Relaxed crystal structures

Cu2CdO3 (Pmmn), relaxed in r2SCAN:
{"group": "Pmmn", "origin": 2, "cell": {"a": 3.983, "b": 9.891, "c": 3.607}, "sites": [["Cu", "4e", 0.25, 0.5857, 0.1504], ["Cd", "2a", 0.25, 0.25, 0.3325], ["O", "2b", 0.25, 0.75, 0.422], ["O", "4e", 0.25, 0.0818, 0.8887]]}

Cu5Cd2O8 (Immm), relaxed in r2SCAN:
{"group": "Immm", "cell": {"a": 6.593, "b": 6.685, "c": 9.168}, "sites": [["Cd", "2a", 0, 0, 0], ["Cd", "2b", 0.5, 0, 0], ["Cu", "2d", 0, 0.5, 0], ["Cu", "8k", 0.25, 0.25, 0.25], ["O", "8m", 0.2605, 0, 0.1627], ["O", "8l", 0, 0.2981, 0.1445]]}

Cu7O6 (R-3m), relaxed in r2SCAN:
{"group": "R-3m", "cell": {"a": 5.88, "c": 16.672}, "sites": [["Cu", "3a", 0, 0, 0], ["Cu", "9e", 0.5, 0, 0], ["Cu", "9d", 0.5, 0, 0.5], ["O", "18h", 0.8288, 0.1712, 0.0584]]}

Cu7Mn2O8 (C2/m), relaxed in r2SCAN:
{"group": "C2/m", "cell": {"a": 27.03, "b": 2.889, "c": 5.867, "beta": 115.07}, "sites": [["Cu", "2a", 0, 0, 0], ["Cu", "4i", 0.5895, 0, 0.8592], ["Mn", "4i", 0.1958, 0, 0.9595], ["Cu", "4i", 0.0989, 0, 0.3756], ["Cu", "4i", 0.6982, 0, 0.4674], ["O", "4i", 0.1176, 0, 0.7146], ["O", "4i", 0.0695, 0, 0.0266], ["O", "4i", 0.7193, 0, 0.8061], ["O", "4i", 0.6826, 0, 0.1371]]}

Cu7Mn2O8 (P-1), relaxed in r2SCAN:
{"group": "P-1", "cell": {"a": 7.957, "b": 5.222, "c": 6.453, "alpha": 76.6, "beta": 69.71, "gamma": 110.26}, "sites": [["Cu", "1a", 0, 0, 0], ["Mn", "2i", 0.4087, 0.2074, -0.0123], ["Cu", "2i", 0.1923, 0.5997, 0.0059], ["Cu", "2i", 0.4152, 0.238, 0.492], ["Cu", "2i", 0.2022, 0.612, 0.5099], ["O", "2i", 0.5392, 0.3874, 0.1599], ["O", "2i", 0.9314, 0.5899, 0.1663], ["O", "2i", 0.3133, 0.7994, 0.1858], ["O", "2i", 0.7253, 0.9264, 0.1812]]}

Cu7Rh2O8 (C2/m), relaxed in r2SCAN:
{"group": "C2/m", "cell": {"a": 26.892, "b": 2.976, "c": 5.878, "beta": 114.97}, "sites": [["Cu", "2a", 0, 0, 0], ["Cu", "4i", 0.5893, 0, 0.8593], ["Rh", "4i", 0.1964, 0, 0.9592], ["Cu", "4i", 0.0984, 0, 0.3739], ["Cu", "4i", 0.7023, 0, 0.4641], ["O", "4i", 0.1147, 0, 0.7095], ["O", "4i", 0.0695, 0, 0.0255], ["O", "4i", 0.7224, 0, 0.7987], ["O", "4i", 0.6763, 0, 0.1293]]}

Cu5Mn4O8 (C2/m), relaxed in r2SCAN:
{"group": "C2/m", "cell": {"a": 27.606, "b": 2.935, "c": 5.931, "beta": 115.02}, "sites": [["Cu", "2a", 0, 0, 0], ["Mn", "4i", 0.5921, 0, 0.8722], ["Mn", "4i", 0.1966, 0, 0.9577], ["Cu", "4i", 0.0942, 0, 0.3709], ["Cu", "4i", 0.6936, 0, 0.4552], ["O", "4i", 0.1075, 0, 0.6976], ["O", "4i", 0.0688, 0, 0.0276], ["O", "4i", 0.715, 0, 0.7923], ["O", "4i", 0.6765, 0, 0.1208]]}

Cu2Mn2O5 (C2/m), relaxed in r2SCAN:
{"group": "C2/m", "cell": {"a": 14.002, "b": 2.911, "c": 11.945, "beta": 96.96}, "sites": [["Cu", "2a", 0, 0, 0], ["Cu", "2d", 0, 0.5, 0.5], ["Cu", "4i", 0.8879, 0, 0.3394], ["Mn", "4i", 0.5636, 0, 0.2348], ["Mn", "4i", 0.187, 0, 0.4102], ["O", "4i", 0.5581, 0, 0.0872], ["O", "4i", 0.9772, 0, 0.2413], ["O", "4i", 0.1576, 0, 0.2555], ["O", "4i", 0.595, 0, 0.4075], ["O", "4i", 0.7858, 0, 0.4234]]}

Cu4Mn3O8 (P2/m), relaxed in r2SCAN:
{"group": "P2/m", "cell": {"a": 10.989, "b": 2.867, "c": 5.819, "beta": 93.12}, "sites": [["Mn", "1a", 0, 0, 0], ["Mn", "2n", 0.2433, 0.5, 0.9197], ["Cu", "1d", 0.5, 0, 0], ["Cu", "1f", 0, 0.5, 0.5], ["Cu", "2m", 0.2219, 0, 0.4228], ["O", "2n", 0.0571, 0.5, 0.8075], ["O", "2m", 0.1874, 0, 0.1136], ["O", "2m", 0.2741, 0, 0.722], ["O", "2n", 0.3911, 0.5, 0.0587]]}

Cu7Mn3O10 (C2/m), relaxed in r2SCAN:
{"group": "C2/m", "cell": {"a": 11.554, "b": 2.874, "c": 16.873, "beta": 102.91}, "sites": [["Cu", "2a", 0, 0, 0], ["Cu", "4i", 0.5201, 0, 0.1701], ["Cu", "4i", 0.233, 0, 0.2775], ["Cu", "4i", 0.7469, 0, 0.4144], ["Mn", "4i", -0.0114, 0, 0.3359], ["Mn", "2d", 0, 0.5, 0.5], ["O", "4i", 0.9742, 0, 0.0993], ["O", "4i", 0.0709, 0, 0.2518], ["O", "4i", 0.3921, 0, 0.2877], ["O", "4i", 0.584, 0, 0.396], ["O", "4i", 0.9109, 0, 0.4344]]}

Cu3Mn2O6 (C2/m), relaxed in r2SCAN:
{"group": "C2/m", "cell": {"a": 16.498, "b": 2.852, "c": 5.764, "beta": 85.43}, "sites": [["Cu", "2a", 0, 0, 0], ["Cu", "4i", 0.1827, 0, 0.5577], ["Mn", "4i", 0.6701, 0, 0.0666], ["O", "4i", 0.5754, 0, 0.9361], ["O", "4i", 0.144, 0, 0.2704], ["O", "4i", 0.2126, 0, 0.8596]]}

Cu3Ti2O6 (C2/m), relaxed in r2SCAN:
{"group": "C2/m", "cell": {"a": 16.532, "b": 2.951, "c": 5.863, "beta": 68.68}, "sites": [["Cu", "2a", 0, 0, 0], ["Cu", "4i", 0.1803, 0, 0.623], ["Ti", "4i", 0.6572, 0, 0.1524], ["O", "4i", 0.5549, 0, 1.1015], ["O", "4i", 0.1389, 0, 0.374], ["O", "4i", 0.2075, 0, 0.9008]]}

Cu4Mn3O8 (P2/m), relaxed in PBEsol:
{"group": "P2/m", "cell": {"a": 10.647, "b": 2.821, "c": 5.861, "beta": 91.09}, "sites": [["Mn", "1a", 0, 0, 0], ["Mn", "2n", 0.2361, 0.5, 0.8977], ["Cu", "1d", 0.5, 0, 0], ["Cu", "1f", 0, 0.5, 0.5], ["Cu", "2m", 0.2096, 0, 0.4085], ["O", "2n", 0.0511, 0.5, 0.8018], ["O", "2m", 0.1722, 0, 0.1008], ["O", "2m", 0.2701, 0, 0.6993], ["O", "2n", 0.3838, 0.5, 0.0401]]}
